Relaxed structures from a DFT study of Sn on As's site at the intrinsic stacking fault on (111) in GaAs (F-43m)

They can include metastable forms, forms that only their symmetry keeps from distorting, and reference structures, such as a clean host or a free molecule. Many lattices were held, and may come from another functional. Learned potentials proposed many of the starting structures, and made any amorphous part.

A periodic cell with the fault and a point defect at one site (95 As, 96 Ga and 1 Sn atoms, charge -1), relaxed in r2SCAN:
192
Lattice="12.0318 -6.9465 0 0 13.8931 0 0 0 26.2312" pbc="T T T"
As 10.026 -3.477 2.434
As 4.012 -0.002 2.434
As 8.022 -0.003 2.443
As 2.007 3.47 2.434
As 6.026 3.476 2.431
As 10.028 3.47 2.434
As 0 6.933 2.431
As 4.011 6.943 2.442
As 8.022 6.945 2.434
As 2.005 10.416 2.434
As 6.007 10.422 2.431
As 0.001 13.89 2.437
Ga 4.021 2.318 3.242
Ga 0.001 9.248 3.242
Ga 8.013 9.265 3.242
Ga 6.014 -1.158 3.262
Ga 10.027 -1.164 3.262
Ga 0.001 2.314 3.257
Ga 8.025 2.314 3.262
Ga 2.007 5.783 3.262
Ga 6.02 5.788 3.262
Ga 10.027 5.785 3.257
Ga 4.009 9.26 3.262
Ga 2.008 12.732 3.257
As 6.013 -1.157 5.715
As 10.027 -1.165 5.715
As 0.002 2.312 5.705
As 4.028 2.323 5.686
As 8.027 2.316 5.715
As 2.006 5.781 5.715
As 6.021 5.789 5.715
As 10.029 5.787 5.706
As 0.001 9.241 5.687
As 4.007 9.262 5.715
As 8.006 9.269 5.687
As 2.006 12.733 5.705
Ga 10.007 -5.778 6.506
Ga 4.006 -2.314 6.54
Ga 8.017 -2.318 6.533
Ga 2.029 1.168 6.506
Ga 6.02 1.161 6.532
Ga 10.03 1.152 6.533
Ga 0.001 4.622 6.54
Ga 4.017 4.629 6.532
Ga 8.029 4.633 6.541
Ga 2.004 8.097 6.532
Ga 6.015 8.107 6.532
Ga 0.002 11.55 6.506
As 10.016 -5.783 8.936
As 2.018 1.164 8.935
As 0.001 11.563 8.936
As 4.005 -2.312 8.993
As 8.02 -2.318 8.984
As 6.016 1.161 8.984
As 10.031 1.157 8.984
As 0.001 4.622 8.993
As 4.013 4.628 8.983
As 8.03 4.635 8.994
As 2.002 8.103 8.984
As 6.018 8.107 8.984
Ga 0.001 0 9.725
Ga 6.011 -3.47 9.815
Ga 10.022 -3.486 9.816
Ga 4.005 0.011 9.816
Ga 8.022 0 9.802
Ga 2.012 3.46 9.816
Ga 6.023 3.478 9.815
Ga 10.041 3.475 9.816
Ga 0.001 6.939 9.815
Ga 4.012 6.946 9.801
Ga 8.03 6.958 9.816
Ga 1.993 10.421 9.816
As 6.007 -3.466 12.282
As 9.991 -3.444 12.284
Sn -0.001 0.001 12.267
As 4.054 0.018 12.284
As 8.022 0.002 12.267
As 10.02 3.43 12.284
As 2.041 3.503 12.284
As 6.025 3.48 12.282
As 0 6.937 12.282
As 4.011 6.948 12.267
As 7.978 6.964 12.284
As 2.013 10.376 12.284
Ga 9.964 -5.753 13.125
Ga 3.996 -2.306 13.091
Ga 8.004 -2.293 13.095
Ga 10.017 1.134 13.096
Ga 2.066 1.194 13.124
Ga 6.043 1.163 13.095
Ga 0 4.615 13.092
Ga 8.035 4.64 13.092
Ga 4.027 4.653 13.095
Ga 2.015 8.08 13.095
Ga 5.989 8.11 13.096
Ga 0 11.508 13.124
As 10 -5.771 15.597
As 4.004 -2.308 15.57
As 8.018 -2.309 15.57
As 2.033 1.176 15.596
As 6.022 1.163 15.57
As 10.027 1.155 15.571
As 0 4.625 15.57
As 4.015 4.637 15.57
As 8.029 4.638 15.571
As 2.007 8.101 15.57
As 6.011 8.109 15.57
As 0.001 11.548 15.596
Ga 6.01 -3.466 16.383
Ga 10.021 -3.467 16.403
Ga 0.001 0.002 16.354
Ga 4.018 0.006 16.403
Ga 8.022 0.003 16.39
Ga 2.012 3.479 16.404
Ga 6.023 3.48 16.384
Ga 10.027 3.469 16.404
Ga 0.001 6.941 16.383
Ga 4.011 6.949 16.39
Ga 8.015 6.953 16.404
Ga 2.006 10.415 16.403
As 6.016 -3.472 18.845
As -0.001 0.001 18.826
As 8.021 0.002 18.85
As 6.015 3.474 18.846
As 0 6.948 18.846
As 4.01 6.948 18.849
As 10.026 -3.464 18.859
As 4.018 -0.002 18.859
As 2.005 3.482 18.859
As 10.019 3.47 18.859
As 8.013 6.944 18.859
As 2.012 10.417 18.858
Ga 8.02 -4.629 19.664
Ga 2.001 -1.154 19.658
Ga 6.021 -1.159 19.67
Ga 10.027 -1.151 19.67
Ga 0 2.311 19.658
Ga 4.011 2.317 19.664
Ga 8.016 2.315 19.671
Ga 2.005 5.796 19.67
Ga 6.011 5.787 19.67
Ga 10.03 5.793 19.658
Ga 0 9.263 19.664
Ga 4.016 9.261 19.67
As 8.02 -4.631 22.123
As 2.003 -1.158 22.117
As 6.018 -1.159 22.127
As 10.026 -1.156 22.127
As -0.001 2.313 22.117
As 4.011 2.315 22.123
As 8.019 2.314 22.127
As 2.005 5.791 22.127
As 6.013 5.787 22.127
As 10.027 5.789 22.118
As 0 9.261 22.123
As 4.012 9.26 22.127
Ga 10.027 -5.79 22.938
Ga 4.009 -2.315 22.936
Ga 8.022 -2.317 22.944
Ga 2.004 1.157 22.938
Ga 6.015 1.157 22.944
Ga 10.027 1.158 22.944
Ga 0 4.628 22.936
Ga 4.009 4.63 22.944
Ga 8.022 4.632 22.936
Ga 2.005 8.105 22.944
Ga 6.017 8.104 22.944
Ga 0 11.578 22.938
As 8.021 -2.317 25.399
As 2.005 1.155 25.394
As 6.016 1.156 25.399
As 10.026 1.155 25.399
As 0 4.625 25.391
As 4.011 4.629 25.399
As 8.024 4.63 25.391
As 2.005 8.101 25.399
As 6.015 8.102 25.399
As 10.027 8.102 25.394
As 0 11.575 25.394
As 4.008 11.577 25.39
Ga 10.027 -3.476 26.214
Ga 4.011 -0.003 26.213
Ga 8.021 -0.002 26.22
Ga 2.005 3.471 26.213
Ga 6.021 3.474 26.211
Ga 10.027 3.472 26.214
Ga 0 6.939 26.211
Ga 4.011 6.944 26.219
Ga 8.022 6.944 26.214
Ga 2.006 10.418 26.213
Ga 6.012 10.42 26.211
Ga 0 13.891 26.215

A periodic cell with the fault and a point defect at one site (95 As, 96 Ga and 1 Sn atoms, charge -1), relaxed in r2SCAN:
192
Lattice="12.0318 -6.9465 0 0 13.8931 0 0 0 26.2312" pbc="T T T"
As 6.014 -3.473 2.436
As 10.028 -3.474 2.443
As 0 0 2.439
As 4.01 0 2.439
As 8.02 0.001 2.435
As 2.005 3.472 2.439
As 6.015 3.473 2.443
As 10.028 3.473 2.435
As 0 6.944 2.436
As 4.011 6.945 2.435
As 8.022 6.948 2.435
As 2.005 10.421 2.443
Ga 8.019 -4.63 3.255
Ga 2.005 -1.156 3.261
Ga 6.016 -1.158 3.257
Ga 10.024 -1.156 3.255
Ga 0.001 2.314 3.261
Ga 4.01 2.315 3.261
Ga 8.024 2.317 3.255
Ga 2.006 5.789 3.257
Ga 6.019 5.79 3.255
Ga 10.027 5.789 3.257
Ga 0 9.259 3.255
Ga 4.011 9.259 3.255
As 8.017 -4.628 5.707
As 2.005 -1.157 5.712
As 6.015 -1.158 5.711
As 10.022 -1.156 5.707
As 0.001 2.315 5.712
As 4.01 2.315 5.712
As 8.026 2.318 5.707
As 2.005 5.788 5.711
As 6.02 5.792 5.707
As 10.027 5.789 5.711
As 0 9.257 5.707
As 4.01 9.257 5.707
Ga 10.022 -5.785 6.524
Ga 8.02 -2.315 6.533
Ga 12.026 -2.313 6.525
Ga 2.006 1.158 6.543
Ga 6.021 1.162 6.524
Ga 10.027 1.158 6.533
Ga 4.017 4.633 6.525
Ga 8.022 4.631 6.533
Ga 2.005 8.103 6.533
Ga 6.016 8.105 6.533
Ga 0.001 11.571 6.525
Ga 4.009 11.571 6.525
As 10.017 -5.784 8.971
As 8.022 -2.316 8.985
As 12.023 -2.31 8.971
As 2.005 1.158 8.987
As 6.025 1.163 8.971
As 10.027 1.157 8.985
As 4.019 4.636 8.971
As 8.02 4.63 8.985
As 2.005 8.105 8.986
As 6.016 8.105 8.985
As -0.001 11.567 8.971
As 4.011 11.567 8.971
Ga 6.017 -3.473 9.812
Ga 10.029 -3.474 9.817
Ga 4.029 -0.01 9.785
Ga 8.022 0 9.812
Ga 2.006 3.494 9.786
Ga 6.014 3.472 9.817
Ga 10.026 3.473 9.812
Ga 0.001 6.947 9.812
Ga 4.011 6.947 9.812
Ga 8.021 6.946 9.812
Ga 12.014 6.936 9.784
Ga 2.006 10.422 9.817
As 4.021 -0.007 12.228
As 2.005 3.486 12.229
As 12.02 6.94 12.228
As 6.017 -3.472 12.275
As 10.034 -3.478 12.282
As 8.021 -0.001 12.275
As 6.008 3.469 12.283
As 10.025 3.474 12.275
As 0.001 6.948 12.276
As 4.01 6.947 12.276
As 8.021 6.945 12.275
As 2.005 10.429 12.282
Ga 2.004 1.157 13.027
Ga 4.017 -2.303 13.109
Ga 8.026 -2.319 13.104
Ga 6.007 1.146 13.109
Ga 10.026 1.158 13.101
Ga 0.014 4.63 13.109
Ga 3.996 4.629 13.109
Ga 8.015 4.628 13.104
Ga 12.025 4.644 13.109
Ga 2.005 8.111 13.104
Ga 6.016 8.105 13.101
Ga 10.034 8.092 13.109
As 8.031 -2.32 15.571
As 12.027 -2.272 15.577
As 6.058 1.142 15.577
Sn 2.006 1.158 15.57
As 10.027 1.158 15.566
As 8.013 4.626 15.571
As 11.997 4.604 15.577
As 4.017 4.676 15.577
As 2.006 8.115 15.571
As 6.017 8.105 15.566
As 9.987 8.088 15.577
As 4.046 11.552 15.577
Ga 10.041 -3.48 16.375
Ga 4.073 -0.034 16.417
Ga 8.047 -0.006 16.384
Ga 12.027 0.024 16.384
Ga 2.007 3.544 16.417
Ga 6.004 3.467 16.375
Ga 10.01 3.456 16.383
Ga 7.998 6.941 16.383
Ga 11.972 6.912 16.417
Ga 4.019 6.972 16.384
Ga 2.006 10.436 16.375
Ga 6.034 10.403 16.384
As 6.023 -3.473 18.846
As 10.031 -3.476 18.838
As 8.025 -0.006 18.847
As 6.011 3.47 18.839
As 10.02 3.473 18.846
As 8.018 6.94 18.846
As 0.004 6.952 18.847
As 4.007 6.953 18.847
As 2.006 10.425 18.839
As 4.043 -0.018 18.875
As 2.005 3.51 18.876
As 12 6.928 18.876
Ga 6.03 -1.165 19.693
Ga 10.032 -1.159 19.656
Ga 2.005 -1.15 19.654
Ga 0.007 2.312 19.654
Ga 4.004 2.312 19.654
Ga 8.018 2.312 19.656
Ga 12.031 2.32 19.656
Ga 2.006 5.804 19.693
Ga 6.011 5.787 19.656
Ga 10.014 5.781 19.694
Ga 4.013 9.268 19.656
Ga 8.025 9.258 19.656
As 8.025 -4.633 22.119
As 2.006 -1.159 22.118
As 6.028 -1.165 22.146
As 10.03 -1.16 22.119
As -0.001 2.316 22.119
As 4.011 2.315 22.119
As 8.018 2.313 22.119
As 2.006 5.803 22.146
As 6.013 5.787 22.119
As 10.014 5.781 22.146
As 0 9.265 22.119
As 4.011 9.266 22.119
Ga 10.028 -5.789 22.94
Ga 4.011 -2.314 22.94
Ga 8.032 -2.322 22.948
Ga 2.005 1.157 22.935
Ga 6.015 1.158 22.94
Ga 10.027 1.157 22.932
Ga 0.001 4.63 22.94
Ga 4.01 4.63 22.94
Ga 8.011 4.625 22.948
Ga 2.006 8.116 22.948
Ga 6.016 8.105 22.932
Ga 0.001 11.579 22.94
As 10.027 -5.788 25.398
As 4.009 -2.315 25.398
As 8.027 -2.319 25.403
As 2.005 1.157 25.394
As 6.015 1.158 25.398
As 10.027 1.157 25.392
As 0 4.63 25.398
As 4.011 4.63 25.398
As 8.016 4.628 25.403
As 2.005 8.11 25.403
As 6.016 8.104 25.392
As 0.001 11.577 25.397
Ga 6.016 -3.473 26.212
Ga 10.03 -3.475 26.221
Ga 0 0 26.214
Ga 4.01 0 26.214
Ga 8.022 0 26.211
Ga 2.006 3.472 26.214
Ga 6.013 3.472 26.221
Ga 10.027 3.473 26.211
Ga 0 6.946 26.212
Ga 4.011 6.947 26.212
Ga 8.021 6.947 26.211
Ga 2.006 10.423 26.221

A periodic cell with the fault and a point defect at one site (95 As, 96 Ga and 1 Sn atoms, charge -1), relaxed in r2SCAN:
192
Lattice="12.0318 -6.9465 0 0 13.8931 0 0 0 26.2312" pbc="T T T"
As 10.01 -3.465 2.412
As 0.001 0 2.434
As 4.009 0 2.434
As 8.017 0.002 2.438
As 2.005 3.471 2.434
As 6.032 3.482 2.412
As 10.03 3.475 2.438
As -0.001 6.941 2.438
As 4.011 6.941 2.438
As 8.025 6.949 2.438
As 2.005 10.401 2.412
As 6.011 10.421 2.438
Ga 12.009 -4.618 3.236
Ga 4.033 2.329 3.234
Ga 2.005 12.709 3.235
Ga 8.019 -4.627 3.257
Ga 6.011 -1.156 3.263
Ga 10.021 -1.158 3.257
Ga 8.024 2.319 3.257
Ga 2.005 5.784 3.263
Ga 6.021 5.788 3.257
Ga 10.031 5.791 3.264
Ga 0.002 9.258 3.257
Ga 4.008 9.258 3.257
As 8.024 -4.629 5.71
As 12.02 -4.623 5.668
As 6.013 -1.155 5.717
As 10.027 -1.16 5.71
As 4.025 2.324 5.667
As 8.02 2.318 5.71
As 2.006 5.785 5.717
As 6.017 5.787 5.71
As 10.031 5.791 5.717
As 0.003 9.264 5.71
As 4.009 9.264 5.71
As 2.006 12.722 5.668
Ga 10.035 -5.783 6.538
Ga 4.004 -2.311 6.538
Ga 8.02 -2.314 6.535
Ga 2.007 1.159 6.45
Ga 6.01 1.164 6.538
Ga 10.028 1.159 6.522
Ga 0 4.623 6.538
Ga 4.013 4.623 6.538
Ga 8.024 4.633 6.536
Ga 2.006 8.103 6.535
Ga 6.017 8.105 6.522
Ga 0.009 11.582 6.538
As 8.03 -2.318 8.99
As 12.024 -2.273 8.994
As 6.058 1.147 8.994
Sn 2.006 1.159 8.981
As 10.028 1.159 8.975
As 8.016 4.629 8.991
As 12.003 4.603 8.994
As 4.022 4.674 8.994
As 2.007 8.114 8.99
As 6.017 8.106 8.975
As 9.987 8.094 8.993
As 4.042 11.55 8.994
Ga 10.039 -3.478 9.803
Ga 4.074 -0.033 9.83
Ga 8.048 0 9.8
Ga 12.023 0.024 9.8
Ga 2.007 3.545 9.83
Ga 6.007 3.469 9.803
Ga 10.014 3.455 9.8
Ga 7.998 6.946 9.8
Ga 11.972 6.913 9.83
Ga 4.023 6.971 9.8
Ga 2.007 10.434 9.803
Ga 6.032 10.401 9.8
As 6.02 -3.475 12.276
As 10.034 -3.476 12.28
As 4.04 -0.014 12.304
As 8.027 0 12.276
As 2.007 3.507 12.304
As 6.011 3.471 12.28
As 10.025 3.472 12.276
As 8.019 6.947 12.276
As 12.006 6.933 12.304
As 0 6.952 12.276
As 4.013 6.952 12.276
As 2.006 10.429 12.28
Ga 4.017 -2.318 13.117
Ga 8.027 -2.317 13.095
Ga 2.007 1.159 13.067
Ga 6.024 1.156 13.117
Ga 10.027 1.159 13.1
Ga 0 4.64 13.117
Ga 4.012 4.64 13.117
Ga 8.017 4.629 13.096
Ga 12.026 4.629 13.117
Ga 2.006 8.112 13.095
Ga 6.017 8.106 13.1
Ga 10.021 8.102 13.117
As 10.022 -5.784 15.585
As 8.02 -2.314 15.57
As 12.026 -2.312 15.585
As 2.006 1.159 15.553
As 6.022 1.163 15.585
As 10.027 1.159 15.572
As 4.018 4.635 15.585
As 8.024 4.633 15.571
As 2.006 8.103 15.57
As 6.017 8.105 15.572
As 0.002 11.571 15.585
As 4.011 11.572 15.585
Ga 6.019 -3.474 16.394
Ga 10.022 -3.469 16.4
Ga 0.005 0.003 16.385
Ga 4.008 0.003 16.384
Ga 8.025 0 16.394
Ga 2.006 3.47 16.384
Ga 6.023 3.478 16.4
Ga 10.026 3.472 16.395
Ga 4.012 6.95 16.394
Ga 8.02 6.947 16.394
Ga 0 6.95 16.394
Ga 2.006 10.414 16.4
As 6.017 -3.475 18.849
As 0.001 0 18.843
As 4.008 0 18.843
As 8.022 -0.001 18.85
As 2.005 3.471 18.843
As -0.001 6.948 18.85
As 4.01 6.948 18.85
As 10.025 -3.473 18.855
As 6.016 3.473 18.855
As 10.024 3.472 18.85
As 8.019 6.945 18.85
As 2.005 10.418 18.855
Ga 2.005 -1.156 19.665
Ga 6.014 -1.158 19.66
Ga 10.027 -1.157 19.669
Ga 0.001 2.314 19.665
Ga 4.009 2.314 19.665
Ga 8.021 2.314 19.669
Ga 12.03 2.315 19.669
Ga 2.005 5.786 19.66
Ga 6.015 5.789 19.669
Ga 10.028 5.789 19.661
Ga 4.012 9.262 19.669
Ga 8.02 9.261 19.669
As 2.004 -1.158 22.121
As 6.012 -1.158 22.115
As 10.025 -1.158 22.123
As -0.001 2.314 22.121
As 4.008 2.314 22.121
As 8.02 2.314 22.123
As 12.03 2.314 22.124
As 2.004 5.784 22.115
As 6.015 5.788 22.123
As 10.028 5.789 22.115
As 4.01 9.26 22.123
As 8.019 9.26 22.123
Ga 4.01 -2.316 22.939
Ga 8.016 -2.314 22.935
Ga 2.004 1.156 22.944
Ga 6.014 1.156 22.939
Ga 10.025 1.157 22.944
Ga -0.001 4.63 22.939
Ga 4.009 4.63 22.939
Ga 8.024 4.632 22.935
Ga 2.004 8.098 22.935
Ga 6.015 8.103 22.944
Ga 10.026 8.102 22.939
Ga -0.001 11.577 22.94
As 10.025 -5.79 25.392
As 8.011 -2.312 25.386
As 12.03 -2.317 25.391
As 2.004 1.156 25.397
As 6.014 1.157 25.391
As 10.025 1.156 25.398
As 4.01 4.629 25.391
As 8.028 4.634 25.386
As 2.004 8.093 25.386
As 6.015 8.102 25.398
As -0.001 11.576 25.392
As 4.009 11.576 25.391
Ga 10.016 -3.469 26.199
Ga 4.011 -0.002 26.217
Ga 8.018 0 26.217
Ga 12.03 -0.004 26.217
Ga 2.004 3.474 26.216
Ga 6.024 3.477 26.198
Ga 10.028 3.473 26.217
Ga 4.01 6.943 26.217
Ga 8.022 6.947 26.217
Ga 12.03 6.945 26.217
Ga 2.004 10.408 26.199
Ga 6.012 10.419 26.217

A periodic cell with the fault and a point defect at one site (95 As, 96 Ga and 1 Sn atoms, charge -1), relaxed in r2SCAN:
192
Lattice="12.0318 -6.9465 0 0 13.8931 0 0 0 26.2312" pbc="T T T"
As 6.023 -3.476 2.44
As 10.017 -3.432 2.446
Sn -0.001 0.001 2.437
As 4.05 -0.012 2.446
As 8.021 0 2.431
As 9.994 3.446 2.446
As 2.013 3.516 2.446
As 6.008 3.47 2.44
As 4.01 6.948 2.432
As 7.98 6.935 2.446
As -0.001 6.955 2.44
As 2.035 10.393 2.446
Ga 8.031 -4.636 3.246
Ga 6.039 -1.161 3.249
Ga 10.018 -1.134 3.248
Ga 4 2.311 3.246
Ga 8.005 2.298 3.248
Ga 2.013 5.813 3.248
Ga 5.992 5.786 3.248
Ga 4.026 9.245 3.248
Ga -0.001 9.275 3.246
Ga 2.066 -1.191 3.279
Ga 0 2.387 3.279
Ga 9.965 5.755 3.279
As 8.024 -4.632 5.709
As 2.037 -1.175 5.741
As 6.019 -1.162 5.713
As 10.03 -1.152 5.713
As 4.007 2.314 5.709
As 8.015 2.316 5.713
As 0 2.353 5.74
As 2.002 5.795 5.713
As 6.012 5.784 5.713
As 9.995 5.771 5.74
As 0 9.267 5.709
As 4.017 9.263 5.713
Ga 10.033 -5.792 6.52
Ga 8.026 -2.315 6.524
Ga 1.998 1.155 6.52
Ga 6.013 1.155 6.524
Ga 10.025 1.163 6.524
Ga 4.006 4.631 6.524
Ga 2.007 8.109 6.524
Ga 6.019 8.101 6.524
Ga 0 11.587 6.521
Ga 4.023 -2.322 6.558
Ga 0 4.646 6.558
Ga 8.009 4.625 6.558
As 10.026 -5.788 8.984
As 4.023 -2.322 9.01
As 8.024 -2.316 8.986
As 2.006 1.158 8.984
As 6.014 1.156 8.985
As 10.027 1.161 8.985
As 0 4.646 9.01
As 4.009 4.63 8.985
As 8.009 4.624 9.01
As 2.006 8.108 8.985
As 6.018 8.103 8.985
As 0 11.578 8.984
Ga 6.026 -3.478 9.82
Ga 10.028 -3.473 9.81
Ga 0.001 0.001 9.805
Ga 4.01 0 9.81
Ga 8.022 0.001 9.806
Ga 2.005 3.473 9.81
Ga 6.007 3.468 9.82
Ga 10.027 3.475 9.81
Ga 4.011 6.947 9.806
Ga 8.023 6.947 9.81
Ga 0.001 6.958 9.819
Ga 2.005 10.422 9.81
As 6.02 -3.476 12.286
As 10.026 -3.474 12.279
As 0.001 0 12.277
As 4.011 0.001 12.28
As 8.022 0 12.277
As 2.007 3.473 12.279
As 6.013 3.471 12.286
As 10.028 3.473 12.28
As 4.011 6.947 12.277
As 8.022 6.948 12.28
As 0.001 6.951 12.286
As 2.005 10.42 12.28
Ga 10.028 -5.789 13.105
Ga 4.011 -2.315 13.1
Ga 8.023 -2.314 13.107
Ga 2.004 1.157 13.105
Ga 6.016 1.155 13.107
Ga 10.025 1.159 13.107
Ga 0 4.631 13.1
Ga 4.009 4.632 13.107
Ga 8.022 4.631 13.1
Ga 2.007 8.105 13.107
Ga 6.016 8.102 13.107
Ga 0 11.579 13.105
As 10.028 -5.788 15.572
As 4.009 -2.314 15.566
As 8.022 -2.314 15.573
As 2.006 1.158 15.572
As 6.018 1.158 15.573
As 10.026 1.158 15.573
As 0.001 4.63 15.565
As 4.011 4.633 15.573
As 8.024 4.633 15.566
As 2.007 8.105 15.573
As 6.016 8.105 15.573
As 0.001 11.579 15.572
Ga 6.013 -3.47 16.388
Ga 10.028 -3.472 16.391
Ga 0.001 0.001 16.395
Ga 4.012 0 16.391
Ga 8.022 0.001 16.397
Ga 2.006 3.475 16.391
Ga 6.021 3.476 16.388
Ga 10.027 3.474 16.391
Ga 0.001 6.943 16.387
Ga 4.012 6.948 16.397
Ga 8.022 6.947 16.391
Ga 2.007 10.421 16.391
As 6.008 -3.467 18.838
As 10.026 -3.472 18.842
As 0 0.001 18.847
As 4.011 0.002 18.842
As 8.021 0.001 18.849
As 2.006 3.474 18.842
As 6.024 3.479 18.838
As 10.027 3.474 18.842
As 0 6.939 18.837
As 4.011 6.948 18.849
As 8.021 6.949 18.842
As 2.005 10.421 18.842
Ga 8.013 -4.624 19.65
Ga 2.007 -1.157 19.666
Ga 6.014 -1.155 19.667
Ga 10.027 -1.159 19.667
Ga 0 2.319 19.666
Ga 4.02 2.322 19.65
Ga 8.024 2.318 19.667
Ga 2.006 5.788 19.667
Ga 6.018 5.792 19.667
Ga 10.025 5.79 19.666
Ga 0 9.253 19.65
Ga 4.009 9.265 19.667
As 8.004 -4.62 22.096
As 2.003 -1.155 22.115
As 6.012 -1.154 22.12
As 10.026 -1.16 22.12
As -0.001 2.315 22.115
As 4.026 2.326 22.095
As 8.025 2.319 22.12
As 2.005 5.786 22.12
As 6.019 5.793 22.12
As 10.027 5.791 22.115
As 0 9.245 22.095
As 4.006 9.265 22.12
Ga 10.004 -5.774 22.917
Ga 4.006 -2.311 22.945
Ga 8.017 -2.313 22.94
Ga 2.027 1.172 22.917
Ga 6.018 1.163 22.94
Ga 10.028 1.155 22.94
Ga 0 4.628 22.944
Ga 4.015 4.633 22.94
Ga 8.025 4.635 22.945
Ga 2.003 8.102 22.94
Ga 6.013 8.11 22.94
Ga -0.001 11.554 22.917
As 2.017 1.166 25.35
As -0.001 11.564 25.35
As 10.013 -5.78 25.35
As 4.006 -2.312 25.398
As 8.02 -2.316 25.393
As 6.013 1.16 25.393
As 10.027 1.16 25.393
As -0.001 4.628 25.398
As 4.01 4.63 25.392
As 8.024 4.634 25.398
As 2.003 8.107 25.392
As 6.016 8.107 25.393
Ga 0 0.001 26.135
Ga 6.013 -3.47 26.216
Ga 10.025 -3.48 26.22
Ga 4.003 0.007 26.22
Ga 8.021 0.001 26.207
Ga 2.005 3.466 26.219
Ga 6.018 3.476 26.216
Ga 10.034 3.478 26.219
Ga 0 6.945 26.216
Ga 4.01 6.948 26.207
Ga 8.027 6.953 26.219
Ga 1.997 10.425 26.22
